Relaxed structures from a DFT study of the aqueous cleavage of the Si-N bond of Si(NH2)F2-NH2 (a cluster model of silicon nitride) by HF with H3O⁺; 3 further explicit waters, its parts already together

They can include metastable forms and fragments. Learned potentials proposed many of the starting structures.

The reactants' complex (3 F, 14 H, 2 N, 4 O and 1 Si atoms, charge +1, singlet), relaxed in B3LYP-D4 in a continuum of water:
24
pbc="F F F"
N 1.928 -1.714 0.412
Si 2.295 -0.317 1.256
F 2.004 -0.516 2.804
F 3.781 0.246 1.149
N 1.272 1.02 0.687
F 1.035 0.761 -1.996
O -1.143 -0.148 -1.987
O -2.64 1.816 -0.829
O -1 -1.871 0.093
O -1.336 0.604 1.361
H 2.18 -2.614 0.828
H 2.091 -1.738 -0.598
H 1.587 1.944 1.013
H 0.247 0.903 0.99
H 0.022 0.336 -2.014
H -1.739 0.566 -1.641
H -1.145 -0.852 -1.284
H 1.243 1.05 -0.367
H -3.607 1.773 -0.906
H -2.403 2.724 -1.08
H -0.037 -1.988 0.247
H -1.391 -2.758 0.114
H -1.848 1.102 0.688
H -1.394 -0.329 1.059

The products' complex (3 F, 14 H, 2 N, 4 O and 1 Si atoms, charge +1, singlet), relaxed in B3LYP-D4 in a continuum of water:
24
pbc="F F F"
N -2.515 -0.347 1.581
Si -1.736 0.702 0.15
F -1.153 1.594 -1.157
F -3.027 1.685 0.281
N 1.304 -1.899 -1.04
F -1.905 -0.617 -0.794
O 1.857 2.005 0.187
O 0.915 -1.474 1.714
O -0.405 0.897 1.087
O 1.269 0.706 -2.189
H -1.949 -1.172 1.808
H -3.454 -0.69 1.352
H 1.31 -0.966 -1.51
H 0.513 -2.451 -1.389
H 1.723 -1.32 2.226
H -2.604 0.192 2.449
H 1.844 1.646 -0.729
H 1.859 2.968 0.082
H 2.175 -2.397 -1.252
H 0.482 -0.594 1.643
H 0.38 1.397 0.726
H 0.352 1.039 -2.125
H 1.554 0.87 -3.101
H 1.21 -1.774 -0.001

An intermediate (3 F, 14 H, 2 N, 4 O and 1 Si atoms, charge +1, singlet), relaxed in B3LYP-D4 in a continuum of water:
24
pbc="F F F"
N -0.459 -1.501 0.794
Si -1.165 0.264 0.607
F -2.275 -0.291 -0.523
F -2.223 0.008 1.884
N -1.874 2.037 0.408
F 0.027 0.869 1.618
O 2.52 0.463 -0.422
O -0.472 -0.473 -3.139
O -0.023 0.574 -0.784
O 2.427 -1.478 1.509
H -0.519 -2.037 -0.078
H 0.535 -1.512 1.082
H -1.405 2.57 -0.331
H -1.778 2.583 1.271
H 0.064 -0.058 -3.834
H -0.977 -2.036 1.498
H 2.607 -0.207 0.3
H 2.902 1.28 -0.066
H -2.872 2.026 0.175
H -1.39 -0.361 -3.433
H -0.223 0.18 -1.691
H 0.987 0.577 -0.63
H 2.632 -1.196 2.415
H 2.954 -2.28 1.37

An intermediate (3 F, 14 H, 2 N, 4 O and 1 Si atoms, charge +1, singlet), relaxed in B3LYP-D4 in a continuum of water:
24
pbc="F F F"
N -0.321 -2.178 0.311
Si -0.51 -0.983 1.842
F -0.762 0.053 3.13
F -1.237 -2.221 2.617
N 1.205 -0.71 1.839
F -1.489 -0.092 0.884
O 0.042 2.843 -0.259
O 1.764 0.956 -0.181
O -1.496 1.406 -2.063
O 0.553 -0.431 -1.982
H 0.299 -2.975 0.491
H 0.04 -1.691 -0.527
H -2.339 1.062 -1.726
H 1.589 -0.295 2.689
H 1.117 1.76 -0.136
H -1.226 -2.578 0.042
H -0.607 2.418 -0.87
H -0.433 2.973 0.577
H 1.817 -1.468 1.533
H 1.411 0.402 -0.965
H -1.721 1.852 -2.896
H 1.576 0.367 0.649
H 0.944 -0.634 -2.846
H -0.215 0.167 -2.154

An intermediate (3 F, 14 H, 2 N, 4 O and 1 Si atoms, charge +1, singlet), relaxed in B3LYP-D4 in a continuum of water:
24
pbc="F F F"
N -1.373 -0.914 -0.875
Si 0.171 -1.606 -0.621
F 0.518 -3.195 -0.715
F 1.505 -0.671 -0.409
N 0.562 -1.501 -2.527
F -0.046 -1.71 1.05
O -1.216 1.937 -0.682
O 2.37 1.537 1.125
O -0.952 0.13 2.878
O -0.085 2.18 1.594
H -2.066 -1.002 -0.133
H -1.824 -0.961 -1.788
H -0.073 -2.072 -3.097
H 0.505 -0.544 -2.893
H -0.711 -0.602 2.272
H -1.245 0.954 -0.814
H 1.51 -1.832 -2.735
H -0.67 2.28 -1.408
H 2.879 1.314 1.921
H 2.255 0.695 0.646
H -0.469 1.398 2.138
H -1.918 0.093 2.959
H 0.905 1.965 1.451
H -0.532 2.129 0.664

An intermediate (3 F, 14 H, 2 N, 4 O and 1 Si atoms, charge +1, singlet), relaxed in B3LYP-D4 in a continuum of water:
24
pbc="F F F"
N -0.369 -0.994 2.254
Si -0.706 0.672 1.457
F -1.36 -0.091 0.181
F -1.687 1.1 2.667
N -0.983 2.313 0.586
F 0.87 1.021 1.568
O -0.955 -1.439 -2.399
O 1.479 -0.498 -1.597
O 0.81 2.195 -1.605
O 1.693 -2.095 0.66
H -1.207 -1.585 2.315
H 0.35 -1.522 1.704
H -0.397 2.363 -0.281
H -0.723 3.117 1.169
H 2.173 -0.687 -2.247
H -0.003 -0.906 3.21
H -1.431 -1.199 -1.587
H -1.033 -2.404 -2.456
H -1.96 2.457 0.306
H 0.651 -0.891 -1.974
H 1.081 1.246 -1.645
H 0.444 2.39 -2.481
H 1.589 -3.011 0.361
H 1.673 -1.552 -0.164

An intermediate (3 F, 14 H, 2 N, 4 O and 1 Si atoms, charge +1, singlet), relaxed in B3LYP-D4 in a continuum of water:
24
pbc="F F F"
N -1.529 -0.214 -0.811
Si -0.074 0.996 -1.162
F 0.042 0.432 -2.751
F -1.226 2.147 -1.619
N 1.279 2.322 -1.519
F -0.152 1.539 0.451
O -1.136 -2.888 0.738
O 0.124 0.43 2.933
O 1.139 -0.171 -0.655
O 0.967 -1.502 1.437
H -2.23 0.216 -0.198
H -1.258 -1.1 -0.364
H 1.314 2.576 -2.511
H 2.217 2 -1.262
H 0.793 0.865 3.486
H -2.018 -0.462 -1.676
H 0.173 -2.102 1.262
H -0.95 -3.761 0.356
H 1.111 3.19 -0.999
H 0.007 1.013 2.154
H 1.472 -0.724 -1.377
H -1.817 -3.044 1.412
H 1.079 -0.938 0.541
H 0.674 -0.818 2.133
